Relaxed structures: Ti3Si on amorphous Al2O3

The learned potential PET-MAD made the oxide and the electrode by melting and quenching. DFT then relaxed the atoms toward forces of 0.1 eV/Å.

A periodic stack of oxide and electrode (Al58O87Si18Ti54), relaxed in r2SCAN:
217
Lattice="10.5 0 0 0 10.5 0 0 0 26.2501" pbc="T T T"
Al 9.984 3.509 0.351
O 1.899 6.255 0.391
O 6.9 6.012 0.499
Al 0.232 6.543 0.685
O 1.258 3.352 1.037
O 4.059 4.642 1.047
O 4.355 1.761 1.1
O 9.139 2.059 1.096
O 6.574 3.401 1.143
O 6.688 0.349 1.398
O 9.92 5.085 1.366
O 2.431 9.718 1.399
Al 4.91 10.494 1.442
Al 9.959 0.503 1.525
Al 7.436 1.917 1.583
Al 7.285 9.154 1.675
Al 4.915 3.268 1.803
Al 2.833 5.713 1.756
O 0.255 7.859 1.903
O 5.499 8.757 1.937
O 0.859 1.191 2.28
Al 7.021 6.066 2.28
O 8.948 9.794 2.36
O 7.818 7.613 2.535
Al 1.805 8.48 2.455
O 3.088 7.309 2.582
Al 1.326 3 2.821
Al 2.41 0.496 2.885
O 4.189 0.185 3.102
O 7.879 4.746 3.142
O 2.119 4.825 3.133
O 5.496 6.163 3.131
Al 9.405 8.073 3.138
Al 9.623 4.888 3.153
Al 4.713 7.753 3.206
O 7.546 2.026 3.33
O 5.312 3.512 3.493
O 2.526 2.081 3.761
O 9.882 6.425 3.844
O 1.594 9.629 3.817
O 10.45 3.497 3.905
Al 7.078 3.548 4.244
Al 4.874 4.931 4.52
O 4.735 8.724 4.724
Al 5.011 10.478 4.657
Al 8.062 1.124 4.774
O 9.747 8.603 4.818
O 9.835 0.939 4.896
Al 2.372 5.392 4.852
O 3.872 6.369 4.967
Al 0.315 9.968 5.047
O 6.656 0.226 5.202
Al 3.086 2.35 5.437
O 3.423 4.056 5.372
O 6.336 4.699 5.435
Al 10.179 2.643 5.638
O 8.166 2.761 5.573
Al 10.001 6.929 5.585
O 4.301 1.135 5.793
O 1.169 6.224 5.759
Al 4.508 7.606 6.102
O 8.658 5.989 6.282
O 1.573 2.155 6.373
O 6.125 7.197 6.628
O 0.933 9.935 6.646
Al 6.95 5.609 6.837
O 3.157 7.745 7.194
Ti 5.843 1.037 7.289
Al 1.58 0.778 7.684
Ti 8.386 3.017 7.726
Ti 1.487 6.784 7.69
Ti 0.699 3.472 8.122
Ti 9.421 5.713 8.072
Ti 10.282 9.145 8.108
Ti 7.108 8.101 8.179
Si 8.071 0.134 8.315
Si 5.734 3.419 8.408
Ti 3.322 8.712 8.865
Ti 4.137 1.644 9.494
Ti 3.801 4.889 9.505
Ti 10.036 1.383 9.635
Ti 5.793 9.948 9.633
Ti 7.121 5.288 9.711
Ti 7.297 1.986 9.947
Si 5.249 7.248 9.879
Si 8.929 7.401 9.908
Si 9.372 3.854 10.009
Ti 1.911 0.1 10.134
Ti 0.962 5.489 10.159
Ti 0.907 8.121 10.301
Ti 1.615 2.88 10.567
Ti 8.886 9.815 10.664
Si 5.441 3.401 10.982
Si 3.078 6.797 11.237
Ti 6.894 8.151 11.614
Ti 4.07 9.193 11.584
Ti 6.033 0.817 12.009
Si 3.334 1.381 11.961
Ti 5.482 5.768 12.101
Si 8.669 1.419 12.215
Ti 3.309 4.188 12.172
Ti 9.114 6.311 12.312
Ti 7.452 3.75 12.448
Ti 0.686 0.56 12.488
Ti 10.265 3.579 12.517
Ti 1.435 8.472 12.923
Ti 1.345 5.81 13.041
Ti 8.611 9.547 13.318
Ti 4.021 7.455 13.704
Ti 1.858 2.341 13.831
Ti 4.757 2.555 13.893
Si 6.027 9.381 13.949
Ti 3.382 10.329 14.045
Ti 7.105 6.991 14.169
Ti 7.098 1.422 14.542
Si 9.906 7.746 14.636
Ti 9.715 1.903 14.776
Ti 4.562 5.09 14.825
Ti 9.957 5.127 14.904
Ti 7.326 4.285 15.094
Ti 0.744 9.983 15.2
Ti 1.96 4.357 15.319
Ti 1.933 7.205 15.486
Ti 8.024 9.457 15.894
Ti 5.358 0.273 16.171
Ti 2.854 1.542 16.313
Ti 5.217 7.45 16.267
Si 5.384 2.909 16.409
Si 3.17 9.355 16.383
Si 7.79 6.97 16.706
Ti 7.952 2.368 17.001
Si 9.703 0.457 17.12
Si 8.912 4.831 17.243
Si 0.852 5.684 17.29
Ti 0.34 2.961 17.369
Ti 3.347 4.513 17.565
Ti 6.345 5 17.613
Ti 10.173 8.256 17.593
Si 1.421 10.388 17.847
Ti 2.387 7.625 18.249
O 2.937 3.669 19.274
O 0.328 3.024 19.447
Al 8.421 4.359 19.549
Al 1.938 2.133 19.616
O 6.684 4.871 19.605
O 9.424 8.086 19.627
O 3.625 8.502 19.594
O 6.711 10.066 19.706
O 8.229 2.569 19.853
Al 2.45 5.334 19.903
O 6.244 7.61 19.931
Al 7.769 8.578 19.963
Al 5.206 9.098 20.004
O 1.647 7.024 20.303
O 0.719 0.851 20.45
Al 7.172 1.193 20.408
Al 5.667 6.011 20.421
Al 9.814 1.896 20.577
O 9.595 5.395 20.661
Al 10.405 7.071 20.695
O 3.963 5.873 20.803
O 5.788 1.728 21.22
O 8.665 0.558 21.251
O 2.874 1.671 21.253
Al 3.062 8.01 21.252
O 1.814 4.734 21.569
O 4.726 9.19 21.708
Al 1.705 0.45 21.784
Al 0.117 4.468 21.817
O 7.823 8.471 21.801
O 1.931 9.217 21.874
Al 4.363 2.074 22.08
O 10.044 2.861 22.104
O 6.272 5.892 22.135
O 4.491 3.824 22.535
Al 3.263 5.265 22.497
O 0.01 7.392 22.539
Al 8.428 9.97 22.599
O 3.213 7.1 22.797
Al 6.817 7.426 22.819
Al 6.117 4.354 23.049
O 7.481 3.261 23.128
Al 5.292 9.89 23.219
O 6.927 0.092 23.268
O 0.83 0.286 23.313
Al 0.847 8.92 23.276
O 9.968 4.959 23.419
O 4.384 0.936 23.542
Al 9.293 3.299 23.794
O 9.469 9.223 23.836
Al 9.524 6.577 23.862
Al 7.257 1.669 23.961
O 5.809 8.327 23.968
O 7.779 6.772 24.143
O 8.982 1.48 24.173
O 2.886 5.291 24.297
Al 3.078 7.08 24.582
Al 0.094 0.956 24.778
O 5.8 4.647 24.773
O 2.048 8.607 24.752
O 0.34 2.839 25.03
O 3.554 3.028 25.249
O 6.266 1.944 25.297
Al 4.585 1.531 25.375
O 8.65 3.972 25.478
Al 4.137 4.811 25.462
O 9.991 7.246 25.493
Al 6.339 7.328 25.501
Al 9.138 8.858 25.53
O 1.811 0.924 25.6
O 4.535 6.789 25.585
Al 1.961 2.658 25.823
Al 2.602 9.898 25.904
O 4.34 10.257 25.909
Al 7.045 4.388 26
O 10.045 10.27 26.136
O 7.532 8.62 26.202

A periodic stack of oxide and electrode (Al58O87Si18Ti54), relaxed in r2SCAN:
217
Lattice="10.5 0 0 0 10.5 0 0 0 26.8523" pbc="T T T"
O 1.392 2.256 0.014
Al 2.796 6.066 0.178
Al 0.316 0.726 0.345
O 6.193 3.436 0.315
O 1.788 10.13 0.317
O 8.859 4.723 0.406
O 3.512 4.345 0.6
O 6.157 5.907 0.556
O 4.029 1.528 0.693
Al 5.82 1.775 0.664
Al 3.565 10.303 0.678
Al 2.827 2.803 1.008
O 1.026 5.94 0.989
Al 5.571 7.6 0.995
Al 0.848 7.75 0.951
O 9.574 8.046 1.065
Al 7.229 4.632 1.217
O 3.857 6.989 1.393
O 4.915 9.513 1.517
Al 10.068 5.198 1.665
O 10.443 1.078 2.057
O 8.079 9.787 2.311
O 6.208 1.371 2.356
O 6.622 7.718 2.396
O 1.658 8.207 2.476
O 8.883 6.146 2.614
Al 8.429 7.917 2.614
Al 6.289 10.063 2.552
O 2.345 2.719 2.718
O 10.268 3.855 2.665
O 7.284 4.009 2.846
Al 3.083 7.035 3.049
Al 9.198 0.359 3.139
Al 0.604 2.445 3.059
O 2.488 5.444 3.451
Al 6.656 2.544 3.825
O 8.316 1.652 3.947
Al 3.087 3.879 3.933
Al 8.328 5.094 4.021
Al 6.197 7.65 4.145
Al 1.254 8.903 4.063
O 4.354 7.494 4.246
O 6.018 9.513 4.173
O 10.306 9.932 4.247
O 4.749 3.393 4.309
O 8.218 8.077 4.372
O 0.306 2.015 4.738
O 6.821 6.044 4.67
O 2.596 9.709 4.787
O 1.786 7.363 4.854
O 9.92 5.364 5.006
Al 1.22 5.646 5.091
O 7.781 3.794 5.321
O 6.005 1.496 5.409
Al 9.073 2.463 5.413
O 2.01 4.019 5.389
Al 3.404 8.158 5.691
Al 6.026 10.251 5.745
O 3.081 1.737 5.946
Al 4.647 2.549 5.896
Al 8.374 8.021 6.098
Al 10.181 10.456 6.053
Al 1.352 2.52 6.231
Al 6.838 5.277 6.287
Al 2.812 0.015 6.374
O 4.479 9.688 6.442
O 8.909 1.052 6.529
O 9.938 8.754 6.515
O 6.979 8.994 6.628
O 10.074 3.314 6.7
O 1.127 0.608 6.865
O 0.833 6.114 6.938
O 8.352 6.375 6.869
Al 9.786 5.121 6.956
O 2.247 8.682 7.108
O 4.643 3.325 7.471
Al 0.637 7.897 7.522
Ti 5.508 8.585 8.101
Ti 5.191 5.198 8.323
Ti 9.169 2.098 8.378
Ti 3.11 7.841 8.781
Ti 3.306 3.237 8.894
Ti 7.878 6.426 8.982
Ti 1.615 0.709 9.081
Si 0.878 3.208 9.089
Ti 1.129 5.833 9.079
Si 7.214 3.886 9.255
Ti 5.524 1.726 9.373
Si 9.697 0.239 10.033
Si 3.441 5.574 10.012
Ti 7.144 9.947 9.955
Ti 9.532 4.436 10.068
Ti 10.184 8.223 10.102
Ti 4.182 9.801 10.392
Ti 5.381 7.162 10.586
Ti 7.939 2.106 10.97
Ti 5.071 3.809 11.012
Si 3.287 1.734 11.114
Si 7.876 7.701 11.257
Ti 0.478 1.992 11.389
Ti 2.148 7.338 11.393
Ti 1.735 4.353 11.52
Ti 1.44 10.065 11.511
Ti 7.544 5.153 11.668
Ti 10.167 6.278 11.958
Ti 5.691 1.128 12.184
Si 6.127 9.104 12.226
Ti 8.676 10.198 12.377
Si 9.55 3.772 12.519
Si 4.042 5.77 12.58
Ti 3.517 3.303 13.376
Ti 3.88 8.357 13.373
Ti 6.05 4.027 13.523
Ti 2.788 0.813 13.581
Si 0.194 0.847 13.665
Ti 6.364 6.806 13.667
Ti 8.908 7.762 13.728
Ti 1.102 8.872 13.843
Ti 1.545 6.012 13.899
Ti 8.194 1.947 14.072
Ti 0.848 3.373 14.318
Si 5.257 1.686 14.694
Ti 8.998 5.187 14.652
Ti 6.527 9.83 14.712
Ti 4.149 5.627 15.204
Ti 9.378 9.755 15.202
Si 2.418 7.687 15.665
Si 5.173 7.9 15.747
Si 10.435 7.315 15.79
Ti 3.38 2.907 16.144
Ti 7.83 7.522 16.087
Ti 3.631 9.995 16.147
Ti 0.721 1.325 16.206
Si 9.209 3.138 16.247
Ti 6.325 3.863 16.197
Ti 1.54 5.237 16.494
Ti 8.489 0.637 16.984
Ti 5.706 1.118 17.181
Ti 6.397 9.199 17.545
Si 3.954 4.925 17.64
Ti 0.654 9.443 17.555
Ti 3.552 7.562 17.825
Si 2.732 1.19 17.922
Ti 6.043 6.388 17.93
Si 7.541 2.794 18.16
Ti 1.977 3.616 18.813
Ti 4.719 2.819 18.875
Ti 4.312 10.068 18.935
Al 9.872 1.414 19.075
Ti 7.246 0.723 19.463
O 6.892 6.108 19.731
O 3.16 8.43 19.664
O 0.386 9.231 19.696
O 0.315 2.699 19.868
O 1.793 5.042 20.239
Al 4.679 7.551 20.238
O 8.976 0.469 20.634
O 5.752 3.207 20.554
Al 5.986 4.946 20.742
O 9.579 7.003 20.691
Al 1.798 8.944 20.686
Al 9.428 9.144 20.798
Al 0.544 6.065 20.927
O 4.503 5.9 21.008
Al 7.893 6.751 21.032
Al 3.185 4.614 21.408
O 1.62 7.381 21.519
O 7.733 8.481 21.502
O 4.907 8.893 21.501
O 6.709 0.674 21.611
Al 0.487 3.046 21.567
O 2.186 3.119 21.965
O 2.24 10.125 21.962
Al 5.703 2.196 22.073
O 10.454 4.738 22.09
O 7.124 5.478 22.107
Al 6.478 9.501 22.229
Al 8.413 1.274 22.381
O 10.199 9.354 22.419
O 10.207 1.738 22.513
O 4.517 3.65 22.635
O 4.352 1.087 22.75
Al 3.917 9.759 22.803
O 7.276 2.767 22.867
O 2.89 5.551 23.033
Al 0.826 0.25 23.055
Al 3.192 2.343 23.19
Al 2.17 7.116 23.168
Al 7.157 4.419 23.552
Al 10.317 5.252 23.764
O 0.496 6.878 23.822
O 3.047 8.477 23.836
O 5.634 9.515 23.79
O 8.242 0.324 23.86
O 1.801 1.457 24.029
Al 10.126 8.487 23.985
Al 4.074 4.768 24.12
O 8.681 4.822 24.367
O 0.834 9.654 24.594
O 5.812 4.614 24.701
O 3.211 3.315 24.762
O 0.485 4.179 25.039
O 8.874 8.041 25.03
Al 1.589 2.79 25.184
Al 2.324 9.099 25.444
Al 8.266 0.881 25.492
Al 5.742 9.703 25.525
O 3.876 5.852 25.598
Al 9.327 3.94 25.777
O 9.193 2.265 25.888
O 3.99 9.726 25.912
O 6.536 0.748 26.179
Al 5.137 4.784 26.45
O 1.93 7.648 26.389
O 6.668 8.558 26.593
Al 8.544 8.692 26.566
O 9.302 10.351 26.567

A periodic stack of oxide and electrode (Al58O87Si18Ti54), relaxed in r2SCAN:
217
Lattice="10.5 0 0 0 10.5 0 0 0 27.3341" pbc="T T T"
O 10.026 7.274 0.029
O 4.412 2.232 0.112
O 3.733 5.068 0.138
Al 5.678 8.415 0.229
O 6.597 3.944 0.335
O 5.516 10.098 0.376
O 0.233 1.541 0.552
Al 4.917 3.864 0.622
Al 0.47 3.286 0.706
O 7.355 8.024 0.73
O 4.304 7.499 0.842
Al 5.457 1.102 1.132
Al 2.224 5.159 1.067
O 0.262 9.508 1.061
Al 7.747 3.339 1.454
O 9.505 3.821 1.549
O 7.18 1.602 1.73
O 1.97 3.538 1.766
O 1.449 6.563 1.808
Al 0.059 7.809 1.754
Al 0.541 0.485 1.992
O 4.658 3.904 2.414
O 9.03 6.833 2.425
Al 7.448 7.637 2.55
O 4.475 1.306 2.602
Al 4.28 7.369 2.593
O 5.942 6.662 2.719
O 2.041 0.936 2.759
Al 3.164 2.626 2.795
O 7.581 4.423 2.871
Al 9.266 5.109 2.901
Al 7.902 0.541 2.993
O 9.698 0.623 3.124
O 3.808 8.906 3.08
Al 5.907 4.934 3.213
O 7.327 9.338 3.224
Al 3.463 0.013 3.302
O 3.348 6.211 3.578
Al 1.55 6.604 3.626
O 0.534 8.15 3.553
O 0.246 5.313 3.876
O 7.787 1.257 4.592
O 2.796 2.819 4.568
O 6.024 4.881 4.921
O 7.452 7.281 4.903
O 3.869 0.245 5.016
Al 9.723 0.727 4.97
Al 7.403 8.998 5.067
Al 0.048 8.636 5.225
O 9.023 9.599 5.342
O 1.719 6.659 5.419
O 10.335 2.3 5.482
Al 3.464 6.339 5.496
O 8.883 4.841 5.581
O 0.845 10.21 5.606
Al 3.74 1.819 5.745
Al 0.104 5.72 5.691
O 4.484 7.708 5.743
Al 1.444 2.997 5.804
Al 7.376 5.763 5.783
Al 4.496 9.38 6.048
O 6.242 10.023 6.017
Al 6.83 1.295 6.071
O 5.353 2.382 6.194
O 10.014 7.312 6.292
Al 5.316 4.217 6.412
O 3.735 4.849 6.35
O 0.716 4.351 6.628
Al 9.387 3.436 6.69
O 2.348 1.839 6.881
Al 1.682 0.087 7.138
O 8.08 2.03 7.069
O 6.637 4.996 7.273
O 3.308 9.777 7.303
Ti 9.562 7.348 8.21
Ti 7.824 5.187 8.846
Ti 8.896 2.035 8.889
Ti 0.022 4.474 9.062
Ti 3.296 9.551 9.243
Ti 1.983 2.032 9.341
Si 0.471 10.381 9.279
Si 7.405 7.655 9.414
Ti 1.316 7.855 9.707
Ti 4.577 6.559 9.991
Si 3.086 4.266 10.213
Si 4.092 1.063 10.436
Ti 5.518 3.244 10.414
Ti 5.974 9.31 10.724
Ti 9.036 9.296 10.725
Si 7.229 1.253 10.845
Ti 9.651 6.359 10.822
Ti 8.328 3.772 11.041
Ti 9.814 1.444 11.422
Ti 0.881 3.578 11.487
Ti 6.888 6.243 11.5
Ti 1.736 0.168 11.612
Ti 3.446 8.212 11.686
Ti 1.901 5.993 11.762
Si 0.594 8.289 12.059
Ti 4.597 5.08 12.339
Ti 3.406 2.598 12.525
Ti 4.819 0.206 12.684
Ti 7.478 10.126 12.847
Ti 6.607 2.882 12.967
Ti 8.616 7.665 13.228
Ti 5.599 7.877 13.408
Si 0.819 1.945 13.473
Ti 9.625 4.208 13.597
Ti 10.219 10.022 13.73
Si 8.774 1.712 13.815
Ti 2.415 9.123 13.919
Si 3.172 6.534 13.988
Ti 1.869 4.279 14.207
Ti 0.517 6.82 14.181
Ti 7.223 5.57 14.253
Si 4.999 1.896 14.662
Ti 7.144 0.469 15.297
Ti 2.465 1.476 15.327
Ti 4.69 4.429 15.279
Ti 4.644 9.893 15.442
Ti 7.736 3.293 15.599
Ti 7.133 8.132 15.814
Ti 4.692 7.13 15.995
Ti 9.705 8.548 16.019
Ti 9.874 1.045 16.216
Si 0.263 3.468 16.25
Ti 9.469 5.674 16.199
Ti 2.103 6.322 16.392
Ti 1.681 9.31 16.454
Si 2.711 3.701 16.803
Ti 4.945 2.299 17.136
Ti 6.912 5.187 17.428
Si 8.134 9.979 17.419
Si 7.345 1.693 17.549
Si 3.459 0.27 17.564
Ti 1.389 1.771 17.98
Ti 4.278 5.357 18.015
Si 5.969 7.41 18.147
Ti 3.485 8.214 18.199
Si 10.398 9.887 18.243
Ti 5.778 9.998 18.293
Ti 9.239 3.175 18.357
Ti 0.561 7.431 18.436
Ti 1.081 4.705 18.549
Si 9.183 5.688 18.782
Ti 8.303 8.009 18.805
Al 7.06 3.955 20.021
O 8.596 2.941 20.223
O 3.625 7.741 20.159
O 5.388 10.256 20.284
O 1.873 4.978 20.434
O 1.002 7.527 20.425
Al 2.473 6.594 20.814
Al 0.82 9.231 20.84
O 0.634 2.325 20.928
O 5.883 2.742 20.911
Al 4.064 9.276 20.932
O 2.428 10.104 20.939
O 8.361 8.221 21.005
Al 8.659 6.438 21.11
Al 6.184 1.016 21.199
O 10.202 0.072 21.277
Al 9.406 1.82 21.34
O 2.998 2.481 21.356
O 7.337 5.274 21.417
O 7.863 0.721 21.459
Al 1.623 3.659 21.508
Al 1.851 1.129 21.567
Al 4.453 3.265 21.829
O 4.543 4.994 21.786
Al 8.703 9.729 21.835
Al 6.074 5.172 22.636
O 9.628 6.326 22.646
O 2.419 6.75 22.609
O 4.433 8.8 22.576
O 0.658 8.797 22.704
O 5.43 0.851 22.794
O 9.56 2.451 23.059
Al 0.729 7.106 23.084
O 1.439 0.915 23.266
O 1.51 3.849 23.283
O 6.657 3.663 23.515
O 5.743 6.679 23.522
Al 3.894 7.248 23.564
O 8.969 9.897 23.592
O 4.25 3.167 23.655
Al 4.829 9.968 23.941
Al 0.26 10.137 23.897
Al 5.638 2.091 24.107
Al 8.237 3.04 24.094
Al 0.722 2.336 24.152
Al 2.947 4.1 24.393
Al 9.237 5.928 24.384
O 6.478 9.372 24.569
O 0.396 6.468 24.74
Al 6.548 7.609 24.747
O 7.324 1.617 24.789
O 3.537 5.77 24.842
O 3.651 8.688 24.8
O 8.989 4.344 24.939
Al 7.922 10.446 24.911
O 4.553 0.906 25.054
O 10.373 1.142 25.199
O 8.198 7.187 25.227
O 0.704 9.257 25.4
O 2.251 2.773 25.452
Al 2.356 9.027 25.95
O 5.541 7.326 26.133
Al 3.315 1.483 26.166
Al 0.766 6.456 26.437
O 8.777 9.842 26.379
Al 3.93 6.585 26.511
Al 0.127 0.073 26.644
O 2.274 7.35 26.605
O 2.355 0.119 26.708
Al 8.613 8.114 26.785
O 0.965 4.816 27.15

A periodic stack of oxide and electrode (Al58O87Si18Ti54), relaxed in r2SCAN:
217
Lattice="10.5 0 0 0 10.5 0 0 0 27.2535" pbc="T T T"
O 4.496 3.083 0.114
O 7.908 9.899 0.075
Al 3.607 1.552 0.191
Al 1.958 5.785 0.333
O 5.54 7.825 0.272
O 4.96 0.266 0.493
Al 9.149 5.638 0.482
Al 4.328 9.123 0.57
Al 6.119 3.474 0.696
O 8.534 3.944 0.72
Al 6.659 0.306 0.949
O 7.062 1.994 0.876
O 0.308 5.396 0.901
Al 9.593 9.907 0.88
O 8.099 6.829 1.016
O 9.744 1.139 1.108
O 2.188 7.384 1.145
O 1.042 9.789 1.294
Al 6.447 6.731 1.411
O 5.651 5.086 1.48
Al 1.1 1.305 1.581
Al 8.739 2.467 1.779
O 2.473 4.826 1.892
O 2.936 1.691 2.003
O 3.88 9.197 2.283
O 0.212 2.91 2.46
Al 0.765 4.611 2.48
Al 4.121 5.025 2.461
O 9.35 9.168 2.504
O 6.633 10.021 2.577
Al 2.861 7.814 2.737
O 6.548 7.421 3.001
Al 0.532 9.487 3.014
O 4.065 6.613 3.202
Al 7.775 8.741 3.246
O 7.857 2.502 3.251
O 0.852 0.635 3.403
Al 3.548 2.321 3.539
Al 5.031 9.996 3.489
O 4.511 3.854 3.693
O 10.438 5.236 3.824
O 1.528 8.283 3.813
O 4.959 1.243 3.879
Al 0.539 2.188 4.136
Al 5.362 7.264 4.312
Al 6.697 1.859 4.359
O 2.11 2.975 4.441
O 4.855 8.832 4.732
O 8.129 8.358 4.834
O 7.384 0.608 5.3
Al 5.06 4.284 5.426
O 5.762 5.97 5.446
O 2.266 6.095 5.355
O 10.015 1.979 5.481
Al 10.027 5.429 5.492
Al 1.453 7.591 5.532
O 6.405 3.156 5.569
Al 2.235 4.399 5.766
O 10.278 7.153 5.979
O 8.4 5.05 6.094
Al 8.772 0.937 6.187
Al 8.928 8.306 6.319
O 3.74 3.937 6.412
O 0.562 4.231 6.37
O 1.802 8.982 6.573
Al 7.041 6.09 6.714
O 9.601 9.936 6.739
Al 7.568 3.602 6.824
Al 0.009 2.765 7.268
O 7.638 7.589 7.317
O 1.151 1.387 7.409
O 8.633 2.349 7.425
Al 0.748 10.161 7.467
O 6.566 4.728 7.759
Ti 2.989 8.83 8.201
Si 5.085 9.779 8.974
Ti 7.327 8.163 9.216
Ti 1.286 1.526 9.459
Si 0.657 4.168 9.541
Ti 4.421 1.661 9.743
Ti 6.052 4.614 9.67
Si 9.807 7.835 9.727
Ti 1.837 6.87 9.835
Ti 4.707 7.429 9.847
Si 1.095 9.421 9.871
Ti 9.13 10.349 9.883
Ti 9.152 2.668 10.064
Ti 3.142 4.076 10.238
Si 6.679 2.356 10.706
Ti 9.497 5.68 10.945
Ti 6.474 10.332 10.893
Si 6.87 6.5 11.266
Ti 3.193 9.579 11.296
Si 2.597 1.866 11.605
Ti 4.185 6.062 11.727
Ti 0.326 0.435 11.886
Si 1.583 5.497 11.913
Ti 8.271 8.759 11.865
Si 5.151 3.708 11.97
Ti 0.427 3.182 12.177
Ti 0.346 7.848 12.156
Ti 7.731 4.193 12.268
Ti 4.864 1.168 12.497
Ti 8.36 1.526 12.525
Ti 5.608 8.268 12.679
Ti 3.094 4.023 13.42
Ti 8.431 6.688 13.47
Ti 2.641 7.113 13.692
Si 1.414 9.444 13.716
Si 6.796 10.425 13.683
Si 3.837 9.605 13.882
Ti 0.202 5.373 14.027
Ti 5.607 5.473 14.027
Ti 2.388 1.306 14.088
Ti 9.353 9.78 14.124
Si 10.263 1.67 14.198
Ti 6.123 2.801 14.349
Ti 8.722 3.67 14.844
Ti 7.165 8.385 15.183
Ti 4.648 7.642 15.45
Ti 10.442 7.681 15.367
Ti 1.087 3.396 15.62
Ti 5.026 0.545 15.736
Ti 7.952 0.981 15.809
Ti 3.925 3.993 15.997
Ti 7.519 5.851 15.952
Ti 2.491 9.336 16.014
Ti 2.112 6.341 16.192
Ti 0.302 0.522 16.52
Si 2.756 1.558 16.613
Si 8.918 9.197 16.933
Ti 6.903 3.373 17.036
Ti 10.128 5.391 17.13
Si 9.463 2.766 17.241
Ti 6.068 8.976 17.517
Ti 5.216 5.891 17.582
Si 3.484 7.799 17.893
Ti 0.778 8.431 17.936
Si 6.21 1.027 18.057
Ti 3.832 10.387 18.238
Ti 1.247 2.643 18.341
Ti 4.332 2.859 18.324
Ti 8.116 7.139 18.421
Ti 8.673 0.671 18.533
Ti 2.509 5.115 18.534
O 9.602 6.076 19.214
O 2.856 3.288 19.537
Al 10.309 4.418 19.695
O 0.754 8.497 19.941
Ti 4.792 8.785 19.871
Al 5.052 5.976 20.223
O 1.217 5.524 20.299
O 0.565 2.721 20.405
O 8.971 0.684 20.558
Al 0.02 7.016 20.611
O 8.871 7.848 20.948
O 8.962 3.995 20.984
O 6.694 5.993 20.955
Al 9.525 2.269 21.147
Al 2.383 2.527 21.07
Al 1.544 9.588 21.075
O 2.207 0.739 21.158
O 3.145 8.846 21.331
Al 8.971 9.596 21.378
Al 4.005 0.387 21.496
O 3.808 6.181 21.674
Al 2.144 5.575 21.82
O 4.156 2.171 21.942
Al 7.592 4.784 21.889
Al 7.271 7.513 21.899
O 2.116 3.829 22.242
O 0.098 9.695 22.215
O 0.956 6.858 22.288
Al 3.921 7.786 22.504
O 5.643 8.102 22.511
O 7.659 9.361 22.544
O 6.744 3.577 22.742
O 9.547 2.099 22.921
O 7.945 6.202 23.019
Al 5.434 2.544 23.149
O 4.283 10.319 23.197
Al 6.035 9.79 23.347
O 6.575 1.116 23.707
Al 2.674 3.776 23.895
Al 8.299 1.366 24.048
O 10.218 5.084 24.003
O 2.403 5.547 23.963
Al 0.009 9.508 23.956
Al 10.217 3.334 24.08
Al 0.831 6.506 24.067
O 3.23 8.019 24.128
O 10.054 7.781 24.327
O 4.34 3.486 24.383
Al 8.768 6.467 24.524
O 1.354 2.767 24.594
O 1.401 10.223 24.726
O 9.048 10.338 24.681
Al 3.666 9.763 24.861
O 5.493 9.23 25.069
O 8.883 2.696 25.171
Al 3.21 6.577 25.233
O 5.001 6.234 25.318
O 7.661 7.701 25.364
Al 1.813 1.256 25.469
O 3.539 0.966 25.615
Al 5.938 7.666 25.728
Al 4.716 4.379 25.924
Al 8.605 9.081 25.901
O 8.835 5.457 25.997
O 1.513 6.95 25.97
Al 8.148 3.863 26.203
O 6.449 4.065 26.274
O 3.162 5.154 26.461
O 3.098 9.041 26.576
O 10.14 8.838 26.791
Al 1.435 8.512 27.109
O 1.716 1.631 27.171
